Relaxed structures from a DFT study of F at the Σ5 (210)[001] symmetric tilt grain boundary in fcc Cu

They can include metastable forms and reference structures, such as a clean host or a free molecule. Learned potentials proposed many of the starting structures, and made any amorphous part.

A periodic cell (Cu179F), relaxed in r2SCAN with the first 30 atoms held:
180
Lattice="10.727 0 0 3.5757 7.9954 0 0 0 24.6857" pbc="T T T"
Cu 2.682 3.903 0
Cu 6.257 3.903 0
Cu 9.833 3.903 0
Cu 4.47 7.901 0
Cu 8.045 7.901 0
Cu 11.621 7.901 0
Cu 4.47 2.358 1.133
Cu 8.045 2.358 1.133
Cu 11.621 2.358 1.133
Cu 6.257 6.355 1.133
Cu 9.833 6.355 1.133
Cu 13.409 6.355 1.133
Cu 2.682 0.771 1.672
Cu 6.257 0.771 1.672
Cu 9.833 0.771 1.672
Cu 4.47 4.769 1.672
Cu 8.045 4.769 1.672
Cu 11.621 4.769 1.672
Cu 2.682 0.771 23.013
Cu 6.257 0.771 23.013
Cu 9.833 0.771 23.013
Cu 4.47 4.769 23.013
Cu 8.045 4.769 23.013
Cu 11.621 4.769 23.013
Cu 4.47 2.358 23.553
Cu 8.045 2.358 23.553
Cu 11.621 2.358 23.553
Cu 6.257 6.355 23.553
Cu 9.833 6.355 23.553
Cu 13.409 6.355 23.553
Cu 2.681 3.204 2.566
Cu 6.258 3.205 2.564
Cu 9.832 3.205 2.565
Cu 4.469 7.203 2.56
Cu 8.045 7.203 2.562
Cu 11.62 7.205 2.559
Cu 0.891 1.568 3.404
Cu 4.468 1.569 3.405
Cu 8.046 1.568 3.406
Cu 2.68 5.565 3.402
Cu 6.258 5.564 3.404
Cu 9.831 5.565 3.404
Cu 4.467 3.982 4.159
Cu 8.045 3.982 4.161
Cu 11.618 3.985 4.161
Cu 6.254 7.982 4.154
Cu 9.833 7.984 4.158
Cu 13.408 7.982 4.155
Cu 2.676 2.383 4.974
Cu 6.257 2.384 4.973
Cu 9.834 2.387 4.979
Cu 4.469 6.383 4.963
Cu 8.041 6.385 4.967
Cu 11.62 6.388 4.963
Cu 0.89 0.78 5.784
Cu 4.462 0.783 5.784
Cu 8.05 0.784 5.789
Cu 2.679 4.781 5.781
Cu 6.256 4.776 5.782
Cu 9.831 4.784 5.787
Cu 4.461 3.181 6.562
Cu 8.049 3.182 6.567
Cu 11.618 3.188 6.565
Cu 6.246 7.181 6.557
Cu 9.83 7.187 6.555
Cu 13.415 7.184 6.557
Cu 2.668 1.58 7.387
Cu 6.255 1.581 7.377
Cu 9.84 1.576 7.393
Cu 4.466 5.575 7.368
Cu 8.037 5.579 7.372
Cu 11.623 5.593 7.362
Cu 2.668 3.984 8.192
Cu 6.253 3.974 8.183
Cu 9.841 3.982 8.189
Cu 4.471 7.982 8.208
Cu 8.029 7.979 8.173
Cu 11.626 7.978 8.188
Cu 4.458 2.389 8.942
Cu 8.051 2.391 8.946
Cu 6.241 6.396 8.943
Cu 9.82 6.406 8.925
Cu 13.426 6.412 8.94
Cu 11.614 2.382 8.957
Cu 2.652 0.766 9.805
Cu 6.251 0.76 9.773
Cu 9.858 0.753 9.819
Cu 4.473 4.753 9.774
Cu 8.031 4.756 9.771
Cu 11.618 4.815 9.752
Cu 2.708 3.218 10.629
Cu 9.797 3.209 10.627
Cu 8.029 7.197 10.621
Cu 6.254 3.185 10.67
Cu 4.486 7.237 10.713
Cu 11.607 7.185 10.659
Cu 4.462 1.593 11.209
Cu 8.039 1.585 11.211
Cu 2.714 5.626 11.207
Cu 6.251 5.597 11.215
Cu 9.793 5.623 11.203
F 11.622 2.367 11.511
Cu 8.049 4.022 12.348
Cu 6.229 0.054 12.351
Cu 4.464 4.028 12.353
Cu 11.609 4.395 12.405
Cu 6.356 7.933 12.353
Cu 13.329 7.949 12.352
Cu 0.901 1.5 13.292
Cu 4.44 1.606 13.475
Cu 8.063 1.59 13.475
Cu 2.72 5.609 13.494
Cu 6.275 5.562 13.485
Cu 9.77 5.621 13.488
Cu 2.655 3.199 14.03
Cu 6.259 3.163 14.022
Cu 9.849 3.194 14.025
Cu 4.498 7.165 14.001
Cu 11.599 7.169 14.04
Cu 8.031 7.191 14.082
Cu 9.869 0.739 14.857
Cu 2.646 0.76 14.878
Cu 6.251 0.755 14.903
Cu 4.479 4.738 14.92
Cu 8.04 4.735 14.931
Cu 11.61 4.774 14.919
Cu 4.457 2.383 15.748
Cu 8.055 2.377 15.745
Cu 11.614 2.37 15.659
Cu 6.251 6.381 15.758
Cu 9.823 6.395 15.769
Cu 13.418 6.39 15.76
Cu 2.668 3.965 16.498
Cu 6.257 3.955 16.508
Cu 9.841 3.966 16.503
Cu 4.471 7.962 16.504
Cu 8.026 7.977 16.51
Cu 11.633 7.971 16.492
Cu 2.664 1.571 17.302
Cu 6.257 1.566 17.309
Cu 9.846 1.565 17.293
Cu 4.467 5.56 17.319
Cu 8.043 5.567 17.323
Cu 11.621 5.575 17.319
Cu 4.462 3.171 18.124
Cu 8.051 3.171 18.122
Cu 11.618 3.169 18.101
Cu 6.252 7.172 18.133
Cu 9.832 7.182 18.132
Cu 13.41 7.176 18.131
Cu 0.892 0.774 18.904
Cu 4.463 0.776 18.905
Cu 8.05 0.776 18.898
Cu 2.677 4.769 18.902
Cu 6.257 4.768 18.904
Cu 9.835 4.772 18.904
Cu 2.676 2.379 19.713
Cu 6.258 2.378 19.712
Cu 9.837 2.378 19.71
Cu 4.468 6.375 19.721
Cu 8.045 6.38 19.719
Cu 11.62 6.382 19.719
Cu 4.467 3.977 20.527
Cu 8.047 3.978 20.526
Cu 11.62 3.976 20.519
Cu 6.256 7.977 20.531
Cu 9.834 7.98 20.532
Cu 13.408 7.977 20.531
Cu 0.893 1.563 21.283
Cu 4.468 1.564 21.282
Cu 8.047 1.563 21.28
Cu 2.68 5.559 21.282
Cu 6.258 5.559 21.282
Cu 9.835 5.561 21.282
Cu 2.68 3.203 22.123
Cu 6.258 3.201 22.12
Cu 9.834 3.203 22.12
Cu 4.47 7.201 22.124
Cu 8.045 7.201 22.124
Cu 11.621 7.201 22.125

A periodic cell (Cu180F), relaxed in r2SCAN with the first 30 atoms held:
181
Lattice="10.727 0 0 3.5757 7.9954 0 0 0 24.6857" pbc="T T T"
Cu 2.682 3.903 0
Cu 6.257 3.903 0
Cu 9.833 3.903 0
Cu 4.47 7.901 0
Cu 8.045 7.901 0
Cu 11.621 7.901 0
Cu 4.47 2.358 1.133
Cu 8.045 2.358 1.133
Cu 11.621 2.358 1.133
Cu 6.257 6.355 1.133
Cu 9.833 6.355 1.133
Cu 13.409 6.355 1.133
Cu 2.682 0.771 1.672
Cu 6.257 0.771 1.672
Cu 9.833 0.771 1.672
Cu 4.47 4.769 1.672
Cu 8.045 4.769 1.672
Cu 11.621 4.769 1.672
Cu 2.682 0.771 23.013
Cu 6.257 0.771 23.013
Cu 9.833 0.771 23.013
Cu 4.47 4.769 23.013
Cu 8.045 4.769 23.013
Cu 11.621 4.769 23.013
Cu 4.47 2.358 23.553
Cu 8.045 2.358 23.553
Cu 11.621 2.358 23.553
Cu 6.257 6.355 23.553
Cu 9.833 6.355 23.553
Cu 13.409 6.355 23.553
Cu 2.682 3.202 2.554
Cu 6.257 3.202 2.554
Cu 9.832 3.203 2.554
Cu 4.47 7.201 2.555
Cu 8.045 7.198 2.557
Cu 11.621 7.2 2.555
Cu 0.893 1.561 3.396
Cu 4.47 1.56 3.394
Cu 8.045 1.562 3.394
Cu 2.683 5.558 3.396
Cu 6.255 5.558 3.397
Cu 9.833 5.56 3.397
Cu 4.469 3.973 4.147
Cu 8.043 3.978 4.144
Cu 11.621 3.976 4.142
Cu 6.256 7.972 4.144
Cu 9.832 7.972 4.144
Cu 13.408 7.973 4.144
Cu 9.833 2.379 4.95
Cu 2.682 2.374 4.951
Cu 6.257 2.376 4.952
Cu 4.468 6.371 4.953
Cu 8.041 6.373 4.956
Cu 11.624 6.373 4.955
Cu 0.892 0.766 5.762
Cu 4.468 0.769 5.762
Cu 8.045 0.769 5.76
Cu 2.683 4.76 5.768
Cu 6.252 4.765 5.769
Cu 9.832 4.769 5.763
Cu 4.468 3.162 6.545
Cu 8.044 3.173 6.536
Cu 11.623 3.166 6.535
Cu 6.248 7.163 6.54
Cu 9.835 7.163 6.534
Cu 13.412 7.16 6.54
Cu 2.673 1.56 7.347
Cu 6.261 1.563 7.346
Cu 9.832 1.563 7.337
Cu 11.629 5.55 7.35
Cu 4.463 5.553 7.354
Cu 8.036 5.565 7.354
Cu 9.833 3.967 8.146
Cu 11.628 7.949 8.142
Cu 8.04 7.965 8.135
Cu 2.677 3.941 8.174
Cu 6.253 3.962 8.163
Cu 4.464 7.957 8.16
Cu 4.468 2.362 8.913
Cu 8.051 2.376 8.903
Cu 11.602 2.38 8.908
Cu 6.232 6.385 8.931
Cu 9.861 6.363 8.902
Cu 13.408 6.361 8.922
Cu 6.3 0.742 9.744
Cu 9.811 0.73 9.723
Cu 8.041 4.758 9.743
Cu 2.657 0.778 9.765
Cu 4.44 4.704 9.751
Cu 11.635 4.722 9.771
Cu 8.108 7.206 10.463
Cu 6.307 3.135 10.608
Cu 9.787 3.221 10.594
Cu 4.459 7.2 10.642
Cu 11.637 7.151 10.64
Cu 2.657 3.131 10.706
Cu 0.75 1.647 11.189
Cu 4.535 1.614 11.19
Cu 8.089 1.566 11.201
Cu 6.176 5.443 11.164
Cu 2.701 5.565 11.207
Cu 9.841 5.594 11.198
Cu 6.337 0.059 12.342
Cu 2.552 0.625 12.343
Cu 8.075 3.937 12.342
Cu 4.466 3.973 12.344
Cu 11.576 4.062 12.342
F 7.219 6.849 12.341
Cu 13.406 7.983 12.342
Cu 0.75 1.647 13.497
Cu 4.533 1.615 13.496
Cu 8.087 1.567 13.484
Cu 6.176 5.444 13.523
Cu 2.701 5.568 13.478
Cu 9.838 5.597 13.485
Cu 2.656 3.133 13.978
Cu 4.458 7.201 14.043
Cu 11.636 7.153 14.043
Cu 6.306 3.135 14.076
Cu 9.786 3.222 14.089
Cu 8.105 7.208 14.22
Cu 6.298 0.743 14.94
Cu 2.656 0.78 14.92
Cu 4.438 4.706 14.935
Cu 11.633 4.724 14.913
Cu 8.041 4.758 14.943
Cu 9.81 0.732 14.962
Cu 4.467 2.365 15.772
Cu 8.05 2.378 15.781
Cu 11.6 2.383 15.777
Cu 6.232 6.388 15.755
Cu 9.858 6.367 15.782
Cu 13.405 6.364 15.763
Cu 2.676 3.944 16.511
Cu 6.252 3.963 16.521
Cu 9.832 3.968 16.538
Cu 11.626 7.949 16.542
Cu 4.462 7.96 16.524
Cu 8.04 7.967 16.549
Cu 2.672 1.562 17.337
Cu 6.261 1.564 17.339
Cu 9.83 1.565 17.347
Cu 4.461 5.555 17.331
Cu 8.037 5.566 17.332
Cu 11.627 5.551 17.334
Cu 4.468 3.165 18.141
Cu 8.043 3.174 18.149
Cu 6.248 7.165 18.146
Cu 13.411 7.162 18.145
Cu 11.621 3.168 18.151
Cu 9.834 7.165 18.151
Cu 0.891 0.767 18.923
Cu 4.467 0.77 18.922
Cu 8.045 0.769 18.925
Cu 2.682 4.761 18.917
Cu 6.252 4.766 18.915
Cu 9.832 4.768 18.922
Cu 2.681 2.375 19.734
Cu 6.256 2.377 19.733
Cu 9.832 2.379 19.736
Cu 4.467 6.371 19.731
Cu 8.041 6.374 19.73
Cu 11.623 6.372 19.73
Cu 4.468 3.974 20.538
Cu 8.043 3.978 20.541
Cu 11.621 3.977 20.543
Cu 6.256 7.973 20.541
Cu 9.832 7.973 20.542
Cu 13.408 7.974 20.541
Cu 0.894 1.561 21.29
Cu 4.47 1.559 21.291
Cu 8.045 1.561 21.291
Cu 2.682 5.557 21.29
Cu 6.255 5.558 21.289
Cu 9.833 5.559 21.289
Cu 2.683 3.203 22.132
Cu 6.256 3.203 22.131
Cu 9.833 3.203 22.131
Cu 4.47 7.2 22.129
Cu 8.044 7.199 22.13
Cu 11.621 7.2 22.129

A periodic cell (Cu180F), relaxed in r2SCAN with the first 30 atoms held:
181
Lattice="10.727 0 0 3.5757 7.9954 0 0 0 24.6857" pbc="T T T"
Cu 2.682 3.903 0
Cu 6.257 3.903 0
Cu 9.833 3.903 0
Cu 4.47 7.901 0
Cu 8.045 7.901 0
Cu 11.621 7.901 0
Cu 4.47 2.358 1.133
Cu 8.045 2.358 1.133
Cu 11.621 2.358 1.133
Cu 6.257 6.355 1.133
Cu 9.833 6.355 1.133
Cu 13.409 6.355 1.133
Cu 2.682 0.771 1.672
Cu 6.257 0.771 1.672
Cu 9.833 0.771 1.672
Cu 4.47 4.769 1.672
Cu 8.045 4.769 1.672
Cu 11.621 4.769 1.672
Cu 2.682 0.771 23.013
Cu 6.257 0.771 23.013
Cu 9.833 0.771 23.013
Cu 4.47 4.769 23.013
Cu 8.045 4.769 23.013
Cu 11.621 4.769 23.013
Cu 4.47 2.358 23.553
Cu 8.045 2.358 23.553
Cu 11.621 2.358 23.553
Cu 6.257 6.355 23.553
Cu 9.833 6.355 23.553
Cu 13.409 6.355 23.553
Cu 2.682 3.192 2.551
Cu 6.257 3.193 2.552
Cu 9.833 3.192 2.557
Cu 4.469 7.192 2.554
Cu 8.045 7.19 2.553
Cu 11.622 7.193 2.552
Cu 0.89 1.545 3.395
Cu 4.471 1.543 3.39
Cu 8.047 1.544 3.396
Cu 2.681 5.543 3.39
Cu 6.256 5.542 3.392
Cu 9.834 5.544 3.388
Cu 4.467 3.952 4.137
Cu 8.042 3.952 4.139
Cu 11.624 3.951 4.138
Cu 6.254 7.949 4.14
Cu 9.835 7.946 4.144
Cu 13.408 7.951 4.145
Cu 2.683 2.343 4.943
Cu 6.256 2.344 4.942
Cu 4.466 6.344 4.949
Cu 8.043 6.345 4.948
Cu 11.625 6.345 4.948
Cu 9.831 2.343 4.959
Cu 4.471 0.724 5.75
Cu 9.835 4.738 5.731
Cu 0.891 0.728 5.766
Cu 8.044 0.725 5.768
Cu 2.682 4.729 5.756
Cu 6.252 4.729 5.755
Cu 4.468 3.126 6.528
Cu 8.033 3.116 6.53
Cu 11.631 3.119 6.531
Cu 6.249 7.12 6.534
Cu 9.84 7.114 6.547
Cu 13.408 7.12 6.541
Cu 2.702 1.505 7.327
Cu 6.237 1.505 7.326
Cu 4.468 5.517 7.345
Cu 8.032 5.514 7.336
Cu 11.631 5.521 7.348
Cu 9.83 1.497 7.359
Cu 9.828 3.955 8.025
Cu 6.242 3.91 8.148
Cu 8.047 7.888 8.134
Cu 2.696 3.913 8.152
Cu 4.463 7.911 8.176
Cu 11.62 7.903 8.186
Cu 4.468 2.329 8.916
Cu 7.953 2.288 8.894
Cu 11.72 2.284 8.89
Cu 6.251 6.32 8.91
Cu 9.826 6.298 8.938
Cu 13.418 6.319 8.916
Cu 2.747 0.658 9.731
Cu 6.2 0.664 9.72
Cu 7.982 4.711 9.738
Cu 9.815 0.609 9.826
Cu 4.475 4.694 9.755
Cu 11.679 4.715 9.752
F 9.865 3.095 9.936
Cu 4.496 7.106 10.64
Cu 2.709 3.144 10.655
Cu 6.24 3.136 10.653
Cu 11.556 7.047 10.697
Cu 8.074 7.079 10.664
Cu 1.051 1.446 11.187
Cu 7.887 1.417 11.187
Cu 4.475 1.524 11.204
Cu 9.809 5.396 11.21
Cu 6.244 5.547 11.212
Cu 2.712 5.565 11.209
Cu 9.825 2.655 11.944
Cu 9.837 0.059 12.335
Cu 4.472 4.031 12.352
Cu 7.915 4.128 12.419
Cu 11.741 4.147 12.408
Cu 6.311 7.987 12.359
Cu 9.77 7.987 12.379
Cu 4.465 1.627 13.476
Cu 0.887 1.707 13.461
Cu 8.045 1.69 13.461
Cu 9.831 5.629 13.475
Cu 2.724 5.68 13.483
Cu 6.209 5.658 13.492
Cu 11.623 7.238 14.019
Cu 4.47 7.277 14.048
Cu 2.711 3.246 14.069
Cu 6.221 3.235 14.079
Cu 8.034 7.211 14.07
Cu 9.829 3.283 14.208
Cu 2.671 0.811 14.909
Cu 6.265 0.794 14.905
Cu 9.827 0.809 14.915
Cu 4.463 4.809 14.946
Cu 8.014 4.815 14.946
Cu 11.649 4.823 14.938
Cu 4.467 2.424 15.763
Cu 8.023 2.434 15.774
Cu 11.635 2.44 15.774
Cu 6.242 6.441 15.772
Cu 9.837 6.424 15.753
Cu 13.413 6.446 15.762
Cu 0.89 0.027 16.517
Cu 4.469 0.012 16.512
Cu 8.042 0.014 16.505
Cu 2.688 4.018 16.531
Cu 6.245 4.015 16.535
Cu 9.832 4.027 16.557
Cu 2.685 1.608 17.329
Cu 6.251 1.604 17.325
Cu 9.829 1.617 17.32
Cu 4.464 5.617 17.339
Cu 8.039 5.614 17.337
Cu 11.627 5.614 17.335
Cu 4.468 3.209 18.144
Cu 8.038 3.212 18.149
Cu 6.254 7.213 18.144
Cu 9.834 7.206 18.134
Cu 13.407 7.215 18.141
Cu 11.625 3.213 18.15
Cu 0.891 0.808 18.912
Cu 4.47 0.801 18.913
Cu 8.043 0.804 18.908
Cu 2.682 4.804 18.922
Cu 6.254 4.805 18.921
Cu 9.833 4.806 18.926
Cu 2.683 2.404 19.729
Cu 6.256 2.403 19.727
Cu 9.831 2.405 19.725
Cu 4.467 6.407 19.733
Cu 8.044 6.405 19.73
Cu 11.622 6.405 19.731
Cu 2.681 0.004 20.539
Cu 6.258 -0.001 20.535
Cu 9.832 0.003 20.538
Cu 4.469 3.999 20.54
Cu 8.044 3.999 20.541
Cu 11.621 3.999 20.543
Cu 0.893 1.577 21.286
Cu 4.471 1.576 21.287
Cu 8.045 1.577 21.286
Cu 2.682 5.576 21.289
Cu 6.257 5.576 21.29
Cu 9.833 5.576 21.29
Cu 2.682 3.211 22.13
Cu 6.258 3.211 22.129
Cu 9.832 3.211 22.129
Cu 4.469 7.211 22.131
Cu 8.045 7.21 22.13
Cu 11.621 7.211 22.131

A periodic cell (Cu179F), relaxed in r2SCAN with the first 30 atoms held:
180
Lattice="10.727 0 0 3.5757 7.9954 0 0 0 24.6857" pbc="T T T"
Cu 2.682 3.903 0
Cu 6.257 3.903 0
Cu 9.833 3.903 0
Cu 4.47 7.901 0
Cu 8.045 7.901 0
Cu 11.621 7.901 0
Cu 4.47 2.358 1.133
Cu 8.045 2.358 1.133
Cu 11.621 2.358 1.133
Cu 6.257 6.355 1.133
Cu 9.833 6.355 1.133
Cu 13.409 6.355 1.133
Cu 2.682 0.771 1.672
Cu 6.257 0.771 1.672
Cu 9.833 0.771 1.672
Cu 4.47 4.769 1.672
Cu 8.045 4.769 1.672
Cu 11.621 4.769 1.672
Cu 2.682 0.771 23.013
Cu 6.257 0.771 23.013
Cu 9.833 0.771 23.013
Cu 4.47 4.769 23.013
Cu 8.045 4.769 23.013
Cu 11.621 4.769 23.013
Cu 4.47 2.358 23.553
Cu 8.045 2.358 23.553
Cu 11.621 2.358 23.553
Cu 6.257 6.355 23.553
Cu 9.833 6.355 23.553
Cu 13.409 6.355 23.553
Cu 2.683 3.204 2.561
Cu 6.256 3.203 2.56
Cu 9.833 3.203 2.559
Cu 4.469 7.201 2.562
Cu 8.044 7.199 2.56
Cu 11.621 7.2 2.561
Cu 0.895 1.565 3.401
Cu 4.468 1.564 3.402
Cu 8.042 1.563 3.4
Cu 2.682 5.564 3.404
Cu 6.256 5.561 3.403
Cu 9.831 5.562 3.399
Cu 4.469 3.979 4.155
Cu 8.042 3.979 4.152
Cu 11.621 3.981 4.151
Cu 6.257 7.974 4.152
Cu 9.831 7.974 4.152
Cu 13.408 7.977 4.154
Cu 2.683 2.38 4.966
Cu 6.254 2.379 4.965
Cu 9.831 2.381 4.959
Cu 4.471 6.378 4.968
Cu 8.044 6.376 4.967
Cu 11.617 6.377 4.968
Cu 0.894 0.772 5.774
Cu 4.469 0.769 5.778
Cu 8.041 0.774 5.772
Cu 2.682 4.772 5.781
Cu 6.256 4.771 5.781
Cu 9.829 4.775 5.77
Cu 8.043 3.18 6.547
Cu 11.618 3.176 6.544
Cu 4.469 3.173 6.559
Cu 6.264 7.169 6.562
Cu 9.824 7.173 6.561
Cu 13.406 7.17 6.554
Cu 2.692 1.56 7.363
Cu 6.245 1.565 7.362
Cu 9.828 1.576 7.357
Cu 4.472 5.562 7.372
Cu 8.044 5.571 7.375
Cu 11.613 5.563 7.368
Cu 2.679 3.956 8.181
Cu 6.257 3.97 8.187
Cu 9.828 3.968 8.177
Cu 4.473 7.964 8.166
Cu 8.046 7.978 8.213
Cu 11.608 7.962 8.166
Cu 4.469 2.386 8.942
Cu 8.037 2.387 8.898
Cu 11.622 2.38 8.895
Cu 6.249 6.4 8.941
Cu 9.831 6.38 8.942
Cu 13.409 6.357 8.921
Cu 9.826 0.695 9.7
Cu 2.64 0.766 9.809
Cu 6.296 0.773 9.802
Cu 4.468 4.741 9.784
Cu 11.611 4.737 9.763
Cu 8.045 4.751 9.767
Cu 2.653 3.167 10.665
Cu 6.282 3.18 10.669
Cu 4.449 7.193 10.675
Cu 8.048 7.184 10.676
Cu 11.628 7.185 10.667
Cu 0.767 1.649 11.176
Cu 4.471 1.598 11.203
Cu 8.156 1.638 11.178
Cu 2.672 5.575 11.201
Cu 6.252 5.6 11.202
Cu 9.838 5.596 11.2
F 9.799 3.063 11.52
Cu 2.653 0.075 12.332
Cu 6.281 0.071 12.339
Cu 4.468 4.029 12.334
Cu 7.983 4.138 12.386
Cu 11.671 4.114 12.386
Cu 13.404 7.98 12.357
Cu 0.912 1.588 13.472
Cu 4.469 1.604 13.47
Cu 8.017 1.584 13.475
Cu 2.692 5.591 13.479
Cu 6.239 5.61 13.474
Cu 9.832 5.631 13.483
Cu 2.682 3.182 14.03
Cu 6.252 3.192 14.028
Cu 4.466 7.185 14.03
Cu 8.033 7.196 14.001
Cu 11.626 7.184 14.034
Cu 9.827 3.193 14.104
Cu 2.686 0.749 14.912
Cu 6.244 0.749 14.914
Cu 9.832 0.758 14.895
Cu 4.468 4.752 14.914
Cu 8.041 4.768 14.911
Cu 11.617 4.76 14.913
Cu 8.035 2.394 15.747
Cu 11.624 2.392 15.747
Cu 4.466 2.393 15.75
Cu 6.254 6.392 15.752
Cu 9.828 6.396 15.76
Cu 13.408 6.394 15.753
Cu 2.68 3.977 16.507
Cu 6.254 3.975 16.507
Cu 9.83 3.981 16.521
Cu 4.466 7.974 16.506
Cu 8.041 7.969 16.508
Cu 11.62 7.974 16.504
Cu 2.681 1.575 17.315
Cu 6.254 1.575 17.316
Cu 9.831 1.576 17.312
Cu 4.468 5.574 17.319
Cu 8.04 5.574 17.32
Cu 11.621 5.577 17.319
Cu 4.468 3.18 18.13
Cu 8.043 3.18 18.129
Cu 11.62 3.18 18.128
Cu 6.253 7.179 18.133
Cu 9.833 7.18 18.135
Cu 13.408 7.18 18.131
Cu 0.893 0.779 18.907
Cu 4.468 0.778 18.906
Cu 8.044 0.779 18.905
Cu 2.68 4.777 18.907
Cu 6.256 4.775 18.908
Cu 9.832 4.778 18.91
Cu 2.68 2.384 19.719
Cu 6.256 2.383 19.719
Cu 9.832 2.384 19.719
Cu 4.468 6.382 19.722
Cu 8.043 6.381 19.721
Cu 11.62 6.382 19.722
Cu 4.468 3.983 20.531
Cu 8.045 3.981 20.531
Cu 11.62 3.982 20.53
Cu 6.257 7.981 20.532
Cu 9.832 7.981 20.534
Cu 13.408 7.981 20.531
Cu 0.893 1.565 21.283
Cu 4.469 1.565 21.283
Cu 8.045 1.565 21.284
Cu 2.682 5.563 21.284
Cu 6.258 5.563 21.284
Cu 9.833 5.563 21.284
Cu 2.682 3.205 22.124
Cu 6.257 3.204 22.124
Cu 9.833 3.205 22.125
Cu 4.47 7.203 22.125
Cu 8.045 7.202 22.125
Cu 11.621 7.202 22.125

A periodic cell (Cu179F), relaxed in r2SCAN with the first 30 atoms held:
180
Lattice="10.727 0 0 3.5757 7.9954 0 0 0 24.6857" pbc="T T T"
Cu 2.682 3.903 0
Cu 6.257 3.903 0
Cu 9.833 3.903 0
Cu 4.47 7.901 0
Cu 8.045 7.901 0
Cu 11.621 7.901 0
Cu 4.47 2.358 1.133
Cu 8.045 2.358 1.133
Cu 11.621 2.358 1.133
Cu 6.257 6.355 1.133
Cu 9.833 6.355 1.133
Cu 13.409 6.355 1.133
Cu 2.682 0.771 1.672
Cu 6.257 0.771 1.672
Cu 9.833 0.771 1.672
Cu 4.47 4.769 1.672
Cu 8.045 4.769 1.672
Cu 11.621 4.769 1.672
Cu 2.682 0.771 23.013
Cu 6.257 0.771 23.013
Cu 9.833 0.771 23.013
Cu 4.47 4.769 23.013
Cu 8.045 4.769 23.013
Cu 11.621 4.769 23.013
Cu 4.47 2.358 23.553
Cu 8.045 2.358 23.553
Cu 11.621 2.358 23.553
Cu 6.257 6.355 23.553
Cu 9.833 6.355 23.553
Cu 13.409 6.355 23.553
Cu 2.683 3.204 2.556
Cu 6.258 3.203 2.559
Cu 9.832 3.204 2.558
Cu 4.47 7.201 2.559
Cu 8.045 7.201 2.559
Cu 11.62 7.201 2.558
Cu 0.891 1.564 3.399
Cu 4.47 1.564 3.398
Cu 8.044 1.564 3.4
Cu 2.682 5.561 3.399
Cu 6.257 5.562 3.401
Cu 9.832 5.561 3.4
Cu 11.62 3.977 4.148
Cu 6.257 7.977 4.15
Cu 9.834 7.976 4.15
Cu 4.47 3.978 4.151
Cu 8.044 3.98 4.152
Cu 13.406 7.976 4.15
Cu 2.681 2.382 4.955
Cu 6.258 2.38 4.962
Cu 9.83 2.381 4.961
Cu 4.467 6.377 4.961
Cu 8.044 6.378 4.961
Cu 11.621 6.377 4.961
Cu 0.89 0.773 5.77
Cu 4.472 0.775 5.769
Cu 8.044 0.774 5.775
Cu 2.682 4.769 5.773
Cu 6.255 4.772 5.774
Cu 9.834 4.771 5.773
Cu 11.619 3.173 6.547
Cu 6.255 7.171 6.546
Cu 9.834 7.171 6.548
Cu 4.469 3.175 6.551
Cu 8.042 3.174 6.552
Cu 13.407 7.169 6.55
Cu 2.68 1.576 7.339
Cu 6.256 1.568 7.365
Cu 9.83 1.567 7.361
Cu 4.469 5.564 7.363
Cu 8.044 5.564 7.358
Cu 11.626 5.561 7.361
Cu 2.679 3.965 8.177
Cu 6.254 3.967 8.175
Cu 9.832 3.962 8.171
Cu 4.466 7.967 8.162
Cu 8.044 7.966 8.16
Cu 11.621 7.96 8.174
Cu 4.468 2.382 8.928
Cu 8.045 2.374 8.927
Cu 11.617 2.388 8.922
Cu 6.255 6.39 8.932
Cu 9.845 6.373 8.918
Cu 13.404 6.378 8.931
Cu 2.676 0.784 9.724
Cu 6.26 0.74 9.772
Cu 9.827 0.75 9.774
Cu 4.461 4.739 9.771
Cu 8.051 4.737 9.752
Cu 11.614 4.744 9.777
Cu 6.257 3.149 10.644
Cu 9.816 3.19 10.648
Cu 4.442 7.204 10.574
Cu 8.06 7.177 10.578
Cu 2.679 3.173 10.662
Cu 11.617 7.168 10.667
Cu 0.87 1.633 11.2
Cu 4.462 1.571 11.201
Cu 8.044 1.582 11.207
Cu 6.287 5.486 11.178
Cu 2.684 5.585 11.208
Cu 9.814 5.594 11.207
Cu 6.219 0.031 12.341
Cu 9.807 0.054 12.343
Cu 4.449 3.967 12.342
Cu 8.054 4 12.341
Cu 11.611 4.039 12.341
F 5.705 7.161 12.344
Cu 0.872 1.634 13.487
Cu 4.458 1.576 13.482
Cu 8.043 1.583 13.476
Cu 6.288 5.488 13.505
Cu 2.684 5.59 13.477
Cu 9.811 5.598 13.476
Cu 2.678 3.178 14.023
Cu 6.256 3.151 14.037
Cu 9.816 3.192 14.034
Cu 11.615 7.17 14.017
Cu 4.444 7.208 14.114
Cu 8.057 7.182 14.104
Cu 6.257 0.743 14.91
Cu 9.826 0.753 14.911
Cu 4.461 4.742 14.914
Cu 8.051 4.739 14.933
Cu 11.612 4.748 14.907
Cu 2.677 0.789 14.963
Cu 4.468 2.386 15.756
Cu 8.043 2.377 15.756
Cu 11.616 2.391 15.765
Cu 6.256 6.393 15.754
Cu 9.842 6.377 15.765
Cu 13.402 6.382 15.755
Cu 2.678 3.969 16.508
Cu 6.254 3.968 16.509
Cu 9.83 3.964 16.513
Cu 4.466 7.971 16.524
Cu 8.043 7.968 16.525
Cu 11.617 7.962 16.508
Cu 2.68 1.58 17.346
Cu 6.255 1.57 17.319
Cu 9.828 1.569 17.323
Cu 4.469 5.567 17.321
Cu 8.044 5.566 17.328
Cu 11.623 5.564 17.323
Cu 4.47 3.177 18.134
Cu 8.041 3.176 18.133
Cu 11.617 3.176 18.139
Cu 6.256 7.174 18.14
Cu 9.833 7.173 18.136
Cu 13.405 7.171 18.134
Cu 0.89 0.774 18.914
Cu 4.471 0.776 18.915
Cu 8.043 0.774 18.909
Cu 2.681 4.77 18.912
Cu 6.256 4.773 18.909
Cu 9.834 4.771 18.912
Cu 2.681 2.383 19.731
Cu 6.257 2.381 19.724
Cu 9.829 2.381 19.724
Cu 4.467 6.379 19.724
Cu 8.045 6.379 19.725
Cu 11.62 6.377 19.724
Cu 4.469 3.98 20.535
Cu 8.045 3.981 20.533
Cu 11.62 3.979 20.538
Cu 6.257 7.979 20.536
Cu 9.834 7.978 20.535
Cu 13.407 7.977 20.534
Cu 0.892 1.563 21.286
Cu 4.47 1.563 21.287
Cu 8.045 1.563 21.285
Cu 2.681 5.561 21.286
Cu 6.257 5.561 21.285
Cu 9.833 5.561 21.286
Cu 2.682 3.204 22.13
Cu 6.258 3.204 22.126
Cu 9.832 3.204 22.127
Cu 4.47 7.202 22.126
Cu 8.045 7.201 22.127
Cu 11.621 7.201 22.127
